Relaxed structures from a DFT study of Si in place of Hf paired with a vacancy of O at the 180° domain wall on (010) in polar orthorhombic (Pca21) HfO2

They can include metastable forms and reference structures, such as a clean host or a free molecule. Learned potentials proposed many of the starting structures, and made any amorphous part.

The defect with the wall at one place (Hf55O111Si), relaxed in r2SCAN+rVV10:
167
Lattice="5.0433 5.2312 0 -5.0433 5.2312 0 0.0001 0.0002 35.0619" pbc="T T T"
O -1.225 1.391 0.228
O -3.744 6.502 0.223
O 1.297 6.503 0.225
O -1.226 6.623 0.227
Hf 0.069 2.813 1.148
Hf -2.454 5.072 1.144
Hf 2.591 5.073 1.145
Hf 0.068 8.045 1.148
O -3.11 3.3 2.114
O 1.935 3.3 2.115
O -0.591 4.577 2.115
O -0.59 9.809 2.115
O -0.584 1.963 2.889
O -3.109 5.907 2.888
O 1.934 5.907 2.888
O -0.584 7.194 2.889
Hf 0.064 0.186 3.838
Hf 0.064 5.417 3.838
Hf -2.458 7.677 3.834
Hf 2.585 7.678 3.834
O -1.21 3.859 4.797
O -3.734 3.996 4.797
O 1.31 3.996 4.797
O -1.21 9.09 4.797
O 1.318 1.383 5.223
O -1.206 6.469 5.223
O 3.838 6.469 5.223
O 1.318 6.615 5.223
Hf 0.046 2.788 6.165
Hf -2.475 5.056 6.162
Hf 2.568 5.057 6.162
Hf 0.046 8.019 6.165
O -3.143 3.284 7.132
O 1.901 3.284 7.132
O -0.624 4.553 7.133
O -0.624 9.784 7.133
O -0.635 1.944 7.905
O -3.16 5.886 7.904
O 1.883 5.886 7.904
O -0.636 7.175 7.905
Hf 0.004 0.169 8.856
Hf 0.004 5.401 8.855
Hf -2.518 7.652 8.851
Hf 2.525 7.652 8.851
O 1.22 3.847 9.789
O -1.3 3.966 9.792
O 3.744 3.966 9.793
O 1.22 9.078 9.79
O 1.25 1.352 10.246
O -1.274 6.459 10.243
O 3.77 6.459 10.242
O 1.25 6.583 10.246
Hf -0.058 2.775 11.16
Hf -2.58 5.029 11.158
Hf 2.463 5.028 11.157
Hf -0.058 8.005 11.162
O -1.938 3.257 12.132
O 3.105 3.257 12.134
O 0.586 4.538 12.133
O 0.587 9.767 12.134
O 0.557 1.915 12.9
O -1.964 5.87 12.902
O 3.081 5.873 12.899
O 0.554 7.146 12.903
Hf -0.115 0.143 13.848
Hf -2.636 7.641 13.847
Hf 2.408 7.641 13.846
Hf -0.114 5.369 13.852
O 1.142 3.807 14.814
O -1.378 3.959 14.821
O 3.667 3.965 14.818
O 1.141 9.043 14.822
O 1.136 1.191 15.238
O 1.138 6.427 15.234
O -1.386 6.575 15.235
O 3.658 6.58 15.233
Hf -0.125 2.743 16.188
Hf -2.651 5.012 16.176
Hf 2.395 5.02 16.18
Hf -0.132 7.981 16.175
O 3.058 3.249 17.159
O -1.969 3.257 17.183
O 0.542 4.509 17.152
O 0.556 9.723 17.192
O 0.534 1.875 17.914
O -2.001 5.865 17.9
O 3.058 5.873 17.896
O 0.52 7.122 17.9
Hf -0.17 5.351 18.85
Hf 4.891 5.352 18.888
Hf -2.669 7.62 18.862
Hf 2.337 7.631 18.872
O 1.084 3.791 19.788
O 3.618 3.941 19.803
O -1.421 3.951 19.858
O 1.1 9.027 19.915
O 1.079 6.376 20.226
O -1.435 6.548 20.243
O 3.596 6.563 20.235
O 1.079 1.207 20.318
Hf -0.206 2.77 21.143
Hf 2.342 4.962 21.15
Hf -0.174 7.931 21.238
Hf -2.684 5.052 21.29
O 2.996 3.202 22.126
O -1.969 3.281 22.179
O 0.554 4.387 22.18
O 0.37 9.765 22.24
O 3.047 5.8 22.883
O -1.903 5.91 22.923
O 0.66 7.139 22.874
Si 4.629 5.432 23.454
Hf 0.07 5.407 23.904
Hf -2.416 7.676 24.006
Hf 2.57 7.697 23.972
O 3.989 4.18 24.611
O 1.37 3.901 24.766
O -1.162 4.037 24.832
O -3.608 3.771 24.96
O 1.333 6.448 25.228
O -1.108 6.667 25.218
O -1.231 1.457 25.306
O -3.595 6.671 25.399
Hf 0.1 2.821 26.196
Hf -2.497 5.109 26.178
Hf 2.663 5.138 26.182
Hf 0.123 8.081 26.213
O -1.744 8.585 27.079
O -1.733 3.383 27.232
O -4.299 4.618 27.198
O 0.809 4.594 27.163
O -1.76 5.987 27.886
O 3.272 5.955 27.928
O 0.78 7.211 27.895
O 0.723 2.003 27.964
Hf -2.456 7.727 28.847
Hf 0.07 0.231 28.906
Hf 0.066 5.437 28.852
Hf 2.606 7.728 28.885
O -3.716 3.891 29.846
O 1.327 3.894 29.843
O 3.843 4.036 29.823
O -1.188 4.054 29.861
O -1.207 6.662 30.24
O -1.201 1.421 30.28
O -3.709 6.521 30.271
O 1.31 6.501 30.253
Hf 0.059 2.837 31.211
Hf -2.467 5.099 31.207
Hf 2.568 5.093 31.199
Hf 0.048 8.054 31.2
O -1.818 3.322 32.18
O -4.344 4.601 32.17
O 0.71 4.599 32.182
O -1.82 8.55 32.17
O -1.819 5.935 32.945
O 3.214 5.928 32.949
O 0.695 7.213 32.944
O 0.695 1.982 32.951
Hf 0.036 0.206 33.892
Hf 0.04 5.44 33.899
Hf -2.483 7.699 33.892
Hf 2.561 7.697 33.891
O -1.193 3.893 34.836
O -3.718 4.004 34.837
O 1.327 4.004 34.84
O -1.194 9.123 34.835

The defect with the wall at one place (Hf55O111Si), relaxed in r2SCAN+rVV10:
167
Lattice="5.0433 5.2312 0 -5.0433 5.2312 0 0.0001 0.0002 35.0619" pbc="T T T"
O -1.19 1.353 0.237
O -3.709 6.459 0.234
O 1.334 6.46 0.234
O -1.19 6.584 0.237
Hf -2.402 5.029 1.148
Hf 2.64 5.029 1.149
Hf 0.119 2.776 1.151
Hf 0.119 8.006 1.153
O -3.044 3.258 2.125
O 1.998 3.258 2.124
O -0.525 4.538 2.124
O -0.527 9.768 2.126
O -0.497 1.915 2.892
O -3.02 5.874 2.89
O 2.024 5.871 2.893
O -0.494 7.147 2.894
Hf -4.868 5.375 3.839
Hf 0.175 5.369 3.843
Hf -2.347 7.641 3.837
Hf 2.696 7.642 3.838
O -1.081 3.808 4.805
O -3.607 3.966 4.809
O 1.439 3.959 4.813
O -1.081 9.044 4.813
O -1.076 1.191 5.23
O -1.077 6.428 5.225
O -3.597 6.581 5.224
O 1.447 6.576 5.226
Hf 0.186 2.744 6.179
Hf -2.334 5.021 6.171
Hf 2.712 5.012 6.167
Hf 0.192 7.982 6.166
O -0.481 4.509 7.143
O -2.997 3.25 7.15
O 2.03 3.258 7.175
O -0.495 9.724 7.184
O -0.473 1.876 7.905
O -2.998 5.873 7.888
O 2.061 5.866 7.891
O -0.459 7.122 7.891
Hf 0.23 5.352 8.841
Hf -4.83 5.353 8.879
Hf -2.277 7.631 8.863
Hf 2.73 7.621 8.853
O -1.024 3.792 9.78
O -3.558 3.942 9.794
O 1.481 3.952 9.849
O -1.039 9.028 9.906
O -1.018 6.377 10.217
O 1.495 6.549 10.234
O -3.535 6.564 10.227
O -1.018 1.208 10.309
Hf 0.267 2.771 11.134
Hf -2.282 4.962 11.141
Hf 0.234 7.932 11.229
Hf 2.745 5.053 11.281
O -2.935 3.202 12.117
O 2.029 3.282 12.17
O -0.493 4.388 12.172
O -0.309 9.766 12.231
O -2.986 5.801 12.874
O 1.963 5.911 12.914
O -0.599 7.14 12.865
Si -4.568 5.433 13.446
Hf -0.009 5.408 13.895
Hf -2.509 7.697 13.963
Hf 2.477 7.677 13.996
O -3.928 4.181 14.602
O -1.309 3.902 14.757
O 1.223 4.038 14.823
O -1.375 9.003 14.951
O -1.273 6.448 15.219
O 1.169 6.668 15.209
O 1.291 1.457 15.296
O -1.388 1.441 15.39
Hf -0.04 2.822 16.187
Hf -2.602 5.139 16.173
Hf 2.558 5.109 16.169
Hf -0.062 8.081 16.204
O 1.805 8.585 17.07
O 1.794 3.383 17.222
O -0.748 4.594 17.154
O 4.36 4.619 17.189
O -3.211 5.955 17.919
O 1.821 5.987 17.877
O -0.719 7.211 17.886
O -0.662 2.003 17.955
Hf -0.005 5.437 18.843
Hf 2.516 7.728 18.838
Hf -0.009 0.231 18.897
Hf -2.545 7.728 18.876
O -1.267 3.894 19.834
O -3.782 4.036 19.814
O -1.267 9.123 19.837
O 1.249 4.054 19.852
O -1.249 6.502 20.244
O 1.268 6.663 20.231
O 1.262 1.421 20.271
O 3.77 6.522 20.262
Hf 0.002 2.838 21.202
Hf -2.507 5.094 21.19
Hf 2.528 5.099 21.198
Hf 0.013 8.054 21.191
O -3.162 3.319 22.161
O 1.879 3.322 22.171
O -0.649 4.599 22.173
O 4.405 4.601 22.161
O -0.634 1.982 22.942
O -3.153 5.928 22.94
O 1.88 5.936 22.936
O -0.634 7.213 22.935
Hf 0.025 0.206 23.883
Hf 0.021 5.44 23.89
Hf -2.5 7.697 23.882
Hf 2.544 7.699 23.883
O 1.254 3.893 24.827
O -1.266 4.005 24.831
O 3.779 4.004 24.828
O 1.254 9.124 24.826
O 1.286 1.391 25.281
O -1.237 6.504 25.278
O 3.805 6.503 25.276
O 1.287 6.623 25.28
Hf -0.008 2.813 26.201
Hf -2.53 5.074 26.198
Hf 2.515 5.073 26.197
Hf -0.007 8.046 26.201
O -1.874 3.3 27.168
O 3.17 3.301 27.167
O -4.392 4.578 27.168
O 0.652 4.578 27.168
O 0.645 1.964 27.942
O -1.873 5.907 27.941
O 3.17 5.907 27.941
O 0.645 7.195 27.942
Hf -0.003 0.187 28.891
Hf -0.003 5.417 28.891
Hf -2.524 7.678 28.887
Hf 2.519 7.678 28.887
O 1.271 3.86 29.85
O 1.271 9.091 29.85
O -1.249 3.996 29.85
O 3.794 3.996 29.85
O -1.257 1.384 30.276
O -3.777 6.47 30.276
O 1.266 6.47 30.276
O -1.257 6.615 30.276
Hf 0.015 2.788 31.218
Hf -2.508 5.057 31.215
Hf 2.535 5.057 31.215
Hf 0.015 8.02 31.218
O -1.84 3.285 32.185
O -4.358 4.553 32.187
O 0.685 4.554 32.187
O -1.84 8.516 32.185
O 0.696 1.944 32.958
O -1.822 5.887 32.957
O 3.221 5.886 32.957
O 0.696 7.176 32.958
Hf 0.057 0.17 33.909
Hf 0.057 5.401 33.908
Hf -2.465 7.653 33.904
Hf 2.579 7.653 33.904
O -1.159 3.848 34.842
O -3.683 3.966 34.846
O 1.36 3.967 34.845
O -1.159 9.079 34.843

The defect with the wall at one place (Hf55O111Si), relaxed in r2SCAN+rVV10:
167
Lattice="5.0433 5.2312 0 -5.0433 5.2312 0 0.0001 0.0002 35.0619" pbc="T T T"
O -1.275 1.371 0.233
O -3.795 6.482 0.229
O 1.248 6.482 0.23
O -1.275 6.602 0.233
Hf -2.502 5.052 1.15
Hf 2.541 5.052 1.15
Hf 0.019 2.793 1.154
Hf 0.019 8.024 1.153
O -3.159 3.279 2.12
O 1.885 3.279 2.12
O -0.64 4.557 2.121
O -0.64 9.788 2.12
O -0.633 1.943 2.895
O -3.158 5.886 2.893
O 1.884 5.886 2.893
O -0.634 7.174 2.895
Hf 0.015 0.165 3.843
Hf 0.015 5.397 3.843
Hf -2.508 7.657 3.84
Hf 2.535 7.657 3.84
O -1.26 3.839 4.803
O -3.783 3.975 4.803
O 1.26 3.975 4.802
O -1.26 9.07 4.802
O 1.268 1.363 5.229
O -1.255 6.449 5.229
O 3.788 6.449 5.228
O 1.268 6.594 5.229
Hf -0.003 2.768 6.169
Hf -2.524 5.036 6.167
Hf 2.519 5.036 6.167
Hf -0.004 7.998 6.171
O 1.853 3.262 7.136
O -0.674 4.532 7.14
O 4.37 4.533 7.138
O 1.85 8.496 7.139
O -0.686 1.924 7.908
O -3.21 5.866 7.91
O 1.834 5.865 7.91
O -0.683 7.155 7.912
Hf -0.046 0.152 8.858
Hf -0.044 5.377 8.863
Hf -2.568 7.632 8.857
Hf 2.476 7.632 8.857
O 1.171 3.823 9.79
O -1.349 3.941 9.8
O 3.696 3.949 9.796
O 1.17 9.061 9.797
O -1.323 6.436 10.248
O 3.721 6.441 10.246
O 1.2 1.329 10.255
O 1.201 6.567 10.251
Hf -0.105 2.751 11.172
Hf -2.63 5.004 11.16
Hf 2.415 5.012 11.165
Hf -0.111 7.99 11.16
O -1.982 3.239 12.149
O 3.046 3.231 12.124
O 0.53 4.526 12.118
O 0.543 9.74 12.157
O 0.514 1.89 12.918
O -2.021 5.848 12.905
O 3.038 5.857 12.901
O 0.499 7.138 12.906
Hf -0.167 5.356 13.836
Hf -2.668 7.616 13.848
Hf 4.894 5.355 13.873
Hf 2.34 7.626 13.858
O 1.09 3.798 14.767
O -1.415 3.944 14.836
O 3.623 3.934 14.782
O 1.105 9.034 14.894
O 1.085 6.38 15.215
O -1.428 6.544 15.232
O 3.602 6.558 15.224
O 1.085 1.212 15.306
Hf -0.2 2.771 16.124
Hf 2.349 4.96 16.131
Hf -0.168 7.933 16.22
Hf -2.679 5.052 16.273
O 3 3.201 17.107
O -1.965 3.28 17.16
O 0.556 4.388 17.162
O 0.372 9.766 17.221
O 3.047 5.799 17.867
O -1.902 5.909 17.907
O 0.66 7.141 17.859
Si 4.631 5.433 18.436
Hf 0.073 5.407 18.886
Hf -2.412 7.677 18.988
Hf 2.574 7.697 18.954
O 3.993 4.18 19.593
O 1.374 3.901 19.748
O -1.159 4.037 19.814
O -3.604 3.771 19.943
O 1.337 6.448 20.21
O -1.105 6.667 20.201
O -1.228 1.458 20.289
O -3.591 6.671 20.38
Hf 0.104 2.821 21.178
Hf -2.493 5.11 21.16
Hf 2.666 5.139 21.164
Hf 0.127 8.08 21.195
O 0.815 4.593 22.147
O -1.739 8.586 22.063
O -1.726 3.385 22.216
O -4.293 4.617 22.182
O 0.727 2.002 22.945
O -1.757 5.989 22.867
O 3.276 5.956 22.909
O 0.784 7.21 22.876
Hf 0.067 5.436 23.834
Hf -2.454 7.729 23.829
Hf 0.071 0.23 23.887
Hf 2.607 7.729 23.867
O -3.715 3.886 24.834
O 1.328 3.889 24.831
O 3.843 4.041 24.812
O -1.187 4.058 24.849
O -3.707 6.515 25.25
O 1.311 6.494 25.232
O -1.206 6.669 25.219
O -1.2 1.428 25.259
Hf 0.064 2.834 26.197
Hf -2.463 5.103 26.193
Hf 2.572 5.097 26.185
Hf 0.052 8.051 26.186
O -1.788 3.339 27.188
O -4.315 4.584 27.176
O 0.738 4.582 27.188
O -1.791 8.567 27.176
O 0.714 1.962 27.915
O 3.233 5.947 27.913
O -1.799 5.955 27.909
O 0.715 7.193 27.908
Hf 0.02 0.198 28.876
Hf 0.024 5.432 28.883
Hf -2.498 7.708 28.876
Hf 2.545 7.705 28.875
O 3.8 4.026 29.849
O 1.276 9.101 29.847
O 1.277 3.87 29.85
O -1.243 4.028 29.851
O -1.253 1.406 30.265
O -3.773 6.488 30.264
O 1.269 6.489 30.266
O -1.254 6.639 30.265
Hf 0.002 2.81 31.211
Hf -2.521 5.076 31.208
Hf 2.523 5.076 31.209
Hf 0.003 8.043 31.212
O -1.87 3.3 32.181
O 3.174 3.301 32.181
O -4.388 4.579 32.182
O 0.656 4.579 32.183
O 0.646 1.961 32.952
O -1.873 5.912 32.951
O 3.171 5.912 32.952
O 0.646 7.192 32.953
Hf -0.011 0.187 33.901
Hf -0.011 5.418 33.901
Hf -2.532 7.677 33.897
Hf 2.511 7.677 33.897
O -1.243 3.872 34.841
O -3.767 3.984 34.844
O 1.277 3.983 34.844
O -1.243 9.103 34.841

The defect with the wall at one place (Hf55O111Si), relaxed in r2SCAN+rVV10:
167
Lattice="5.0433 5.2312 0 -5.0433 5.2312 0 0.0001 0.0002 35.0619" pbc="T T T"
O -1.275 1.371 0.232
O -3.795 6.483 0.229
O 1.248 6.483 0.229
O -1.276 6.602 0.232
Hf 0.018 2.793 1.154
Hf -2.503 5.054 1.15
Hf 2.54 5.054 1.15
Hf 0.018 8.024 1.154
O -3.162 3.282 2.121
O 1.882 3.282 2.121
O -0.643 4.556 2.122
O -0.643 9.788 2.122
O -0.636 1.943 2.893
O -3.161 5.888 2.891
O 1.883 5.888 2.892
O -0.636 7.174 2.893
Hf 0.015 0.166 3.843
Hf 0.015 5.397 3.843
Hf -2.508 7.659 3.839
Hf 2.536 7.66 3.84
O -1.26 3.836 4.808
O -3.783 3.981 4.808
O 1.26 3.981 4.808
O -1.26 9.067 4.807
O 1.268 1.371 5.225
O -1.256 6.444 5.224
O 3.787 6.444 5.225
O 1.267 6.603 5.225
Hf -0.007 2.766 6.174
Hf -2.528 5.042 6.171
Hf 2.515 5.042 6.171
Hf -0.008 7.997 6.174
O 1.824 3.28 7.159
O -0.701 4.519 7.161
O 4.344 4.52 7.159
O 1.823 8.513 7.16
O -0.703 1.908 7.893
O -3.229 5.885 7.893
O 1.815 5.884 7.892
O -0.705 7.14 7.892
Hf -0.032 0.144 8.862
Hf -0.032 5.375 8.864
Hf -2.556 7.642 8.86
Hf 2.49 7.643 8.858
O -1.307 3.814 9.83
O 1.215 3.964 9.827
O -1.302 9.047 9.823
O 1.218 9.196 9.83
O 1.225 1.346 10.249
O -1.3 6.426 10.243
O 3.746 6.428 10.244
O 1.225 6.585 10.242
Hf -0.046 2.745 11.198
Hf -2.57 5.02 11.191
Hf 2.478 5.02 11.19
Hf -0.049 7.985 11.188
O 1.816 3.24 12.152
O -0.726 4.51 12.155
O 4.332 4.525 12.159
O 1.79 8.49 12.18
O -0.729 1.907 12.94
O 1.778 5.861 12.913
O -0.74 7.138 12.918
O -3.255 5.843 12.951
Hf -0.08 0.122 13.892
Hf -0.099 5.374 13.864
Hf -2.609 7.61 13.88
Hf 2.415 7.618 13.891
O 1.114 3.81 14.763
O -1.388 3.927 14.828
O 3.651 3.921 14.779
O 1.133 9.051 14.894
O 1.145 6.525 15.249
O 1.151 1.336 15.333
O -1.371 6.409 15.258
O 3.667 6.414 15.254
Hf -0.187 2.777 16.127
Hf 2.369 4.949 16.131
Hf -0.145 7.944 16.225
Hf -2.662 5.047 16.278
O 2.998 3.186 17.093
O -1.979 3.258 17.143
O 0.544 4.405 17.145
O 0.364 9.784 17.209
O 3.014 5.781 17.89
O -1.919 5.894 17.933
O 0.63 7.161 17.89
Si 4.616 5.44 18.438
Hf 0.08 5.407 18.891
Hf -2.398 7.672 18.991
Hf 2.577 7.693 18.958
O 4 4.174 19.592
O 1.38 3.898 19.742
O -1.152 4.029 19.81
O -3.597 3.77 19.945
O 1.343 6.447 20.218
O -1.098 6.658 20.212
O -1.223 1.45 20.292
O -3.586 6.67 20.375
Hf 0.11 2.817 21.177
Hf -2.488 5.107 21.159
Hf 2.671 5.134 21.167
Hf 0.133 8.078 21.197
O 0.817 4.59 22.145
O -1.735 8.581 22.062
O -1.723 3.381 22.214
O -4.29 4.616 22.182
O 0.731 1.999 22.944
O -1.755 5.984 22.87
O 3.278 5.953 22.91
O 0.786 7.208 22.879
Hf 0.07 5.433 23.834
Hf -2.451 7.725 23.83
Hf 0.075 0.228 23.888
Hf 2.611 7.727 23.868
O -3.711 3.885 24.834
O 1.331 3.887 24.83
O 3.847 4.038 24.811
O -1.184 4.055 24.849
O -3.704 6.513 25.25
O 1.315 6.492 25.232
O -1.202 6.666 25.219
O -1.196 1.426 25.259
Hf 0.067 2.833 26.197
Hf -2.46 5.1 26.193
Hf 2.575 5.095 26.185
Hf 0.055 8.049 26.186
O -1.786 3.337 27.188
O -4.313 4.583 27.176
O 0.741 4.581 27.188
O -1.789 8.565 27.176
O 0.717 1.961 27.915
O 3.235 5.946 27.913
O -1.797 5.953 27.909
O 0.717 7.192 27.908
Hf 0.022 0.197 28.877
Hf 0.026 5.43 28.884
Hf -2.496 7.707 28.877
Hf 2.547 7.704 28.876
O 1.278 3.869 29.85
O 3.801 4.026 29.848
O 1.277 9.1 29.846
O -1.242 4.028 29.85
O -1.252 1.405 30.265
O -3.771 6.487 30.263
O 1.271 6.488 30.265
O -1.252 6.638 30.264
Hf 0.003 2.809 31.211
Hf -2.52 5.076 31.208
Hf 2.525 5.075 31.209
Hf 0.004 8.042 31.212
O -1.869 3.3 32.18
O 3.175 3.3 32.181
O -4.387 4.579 32.181
O 0.657 4.579 32.182
O 0.646 1.961 32.952
O -1.872 5.912 32.951
O 3.171 5.912 32.952
O 0.646 7.192 32.952
Hf -0.011 0.187 33.901
Hf -0.011 5.418 33.901
Hf -2.532 7.678 33.897
Hf 2.511 7.678 33.897
O -1.243 3.873 34.841
O -3.767 3.984 34.844
O 1.277 3.984 34.844
O -1.243 9.104 34.841

The defect with the wall at one place (Hf55O111Si), relaxed in r2SCAN+rVV10:
167
Lattice="5.0433 5.2312 0 -5.0433 5.2312 0 0.0001 0.0002 35.0619" pbc="T T T"
O -1.238 1.372 0.232
O -3.757 6.479 0.228
O 1.286 6.479 0.228
O -1.238 6.604 0.232
Hf 0.07 2.794 1.146
Hf -2.451 5.048 1.142
Hf 2.592 5.048 1.142
Hf 0.071 8.025 1.146
O -3.094 3.277 2.117
O 1.95 3.277 2.117
O -0.575 4.556 2.118
O -0.576 9.788 2.118
O -0.545 1.935 2.886
O -3.07 5.891 2.885
O 1.973 5.891 2.885
O -0.545 7.166 2.886
Hf 0.124 0.159 3.834
Hf 0.124 5.39 3.834
Hf -2.399 7.659 3.83
Hf 2.644 7.659 3.83
O -1.134 3.828 4.802
O -3.658 3.98 4.803
O 1.385 3.98 4.802
O -1.134 9.059 4.803
O -1.129 1.211 5.218
O -1.129 6.442 5.218
O -3.649 6.596 5.219
O 1.394 6.596 5.219
Hf 0.135 2.764 6.164
Hf -2.385 5.034 6.16
Hf 2.657 5.034 6.161
Hf 0.134 7.994 6.165
O -3.062 3.273 7.156
O 1.98 3.273 7.155
O -0.543 4.518 7.155
O -0.544 9.747 7.157
O -0.523 1.897 7.883
O -3.046 5.886 7.883
O 1.998 5.883 7.885
O -0.521 7.128 7.885
Hf -4.873 5.367 8.849
Hf -2.353 7.641 8.847
Hf 2.69 7.642 8.848
Hf 0.17 5.362 8.854
O -1.085 3.798 9.821
O -3.61 3.968 9.825
O 1.435 3.962 9.83
O -1.084 9.034 9.829
O -1.078 1.184 10.238
O -1.079 6.419 10.233
O -3.6 6.582 10.232
O 1.444 6.576 10.234
Hf 0.182 2.738 11.191
Hf -2.338 5.018 11.184
Hf 2.709 5.01 11.181
Hf 0.189 7.977 11.18
O -3.003 3.246 12.164
O 2.022 3.255 12.189
O -0.489 4.503 12.157
O -0.5 9.72 12.195
O -0.481 1.873 12.918
O -3.008 5.869 12.898
O 2.052 5.863 12.901
O -0.47 7.116 12.903
Hf -4.84 5.347 13.893
Hf 0.22 5.347 13.851
Hf -2.289 7.624 13.874
Hf 2.724 7.618 13.866
O -1.032 3.791 14.797
O -3.566 3.937 14.805
O 1.47 3.948 14.86
O -1.052 9.022 14.906
O -1.027 6.371 15.231
O 1.488 6.539 15.243
O -3.545 6.558 15.241
O -1.027 1.204 15.323
Hf 0.259 2.771 16.145
Hf -2.294 4.961 16.164
Hf 0.224 7.92 16.226
Hf 2.734 5.045 16.293
O -2.928 3.184 17.108
O 2.033 3.266 17.168
O -0.501 4.382 17.2
O -0.306 9.751 17.204
O -3.015 5.785 17.904
O 1.947 5.903 17.935
O -0.61 7.134 17.873
Si -4.602 5.384 18.454
Hf -0.009 5.428 18.915
Hf -2.512 7.717 18.983
Hf 2.488 7.688 18.991
O 1.095 9.293 19.577
O 1.167 3.919 19.78
O -1.358 4.018 19.78
O 3.645 3.956 19.853
O 1.18 6.706 20.236
O 1.311 1.47 20.348
O -1.262 6.502 20.257
O 3.66 6.653 20.355
Hf -0.076 2.801 21.178
Hf -2.605 5.138 21.187
Hf 2.484 5.121 21.163
Hf -0.105 8.159 21.167
O -4.456 4.633 22.115
O 0.59 4.624 22.119
O -1.977 3.37 22.152
O 3.138 3.367 22.197
O 0.555 2.011 22.945
O 3.093 5.943 22.931
O -1.952 5.967 22.907
O 0.562 7.242 22.9
Hf -0.074 5.462 23.837
Hf -0.087 0.229 23.875
Hf -2.601 7.728 23.884
Hf 2.434 7.721 23.855
O 1.192 3.903 24.831
O -1.327 4.048 24.824
O 3.715 4.048 24.849
O 1.187 9.134 24.821
O 1.183 6.508 25.241
O -1.337 6.665 25.244
O 1.186 1.273 25.257
O -1.334 1.431 25.251
Hf -0.065 2.831 26.194
Hf -2.58 5.101 26.189
Hf 2.453 5.109 26.196
Hf -0.062 8.059 26.196
O -1.897 3.339 27.178
O 3.146 3.341 27.184
O -4.41 4.578 27.183
O 0.626 4.581 27.184
O 0.626 1.971 27.916
O -1.888 5.945 27.913
O 3.153 5.945 27.917
O 0.632 7.199 27.914
Hf -0.043 0.203 28.881
Hf -0.044 5.436 28.885
Hf -2.566 7.703 28.879
Hf 2.48 7.703 28.881
O 1.227 3.874 29.849
O -1.293 4.023 29.849
O 3.751 4.024 29.85
O 1.227 9.105 29.849
O -1.302 1.409 30.267
O -3.822 6.486 30.265
O 1.222 6.487 30.266
O -1.302 6.64 30.266
Hf -0.03 2.808 31.213
Hf -2.554 5.079 31.21
Hf 2.49 5.079 31.21
Hf -0.031 8.04 31.213
O -1.884 3.305 32.181
O 3.159 3.305 32.181
O -4.402 4.573 32.183
O 0.641 4.574 32.182
O 0.652 1.963 32.951
O -1.866 5.908 32.951
O 3.177 5.908 32.951
O 0.652 7.195 32.952
Hf 0.01 0.189 33.903
Hf 0.01 5.421 33.903
Hf -2.511 7.673 33.898
Hf 2.532 7.673 33.898
O -1.207 3.868 34.836
O -3.731 3.986 34.84
O 1.313 3.986 34.84
O -1.207 9.099 34.837
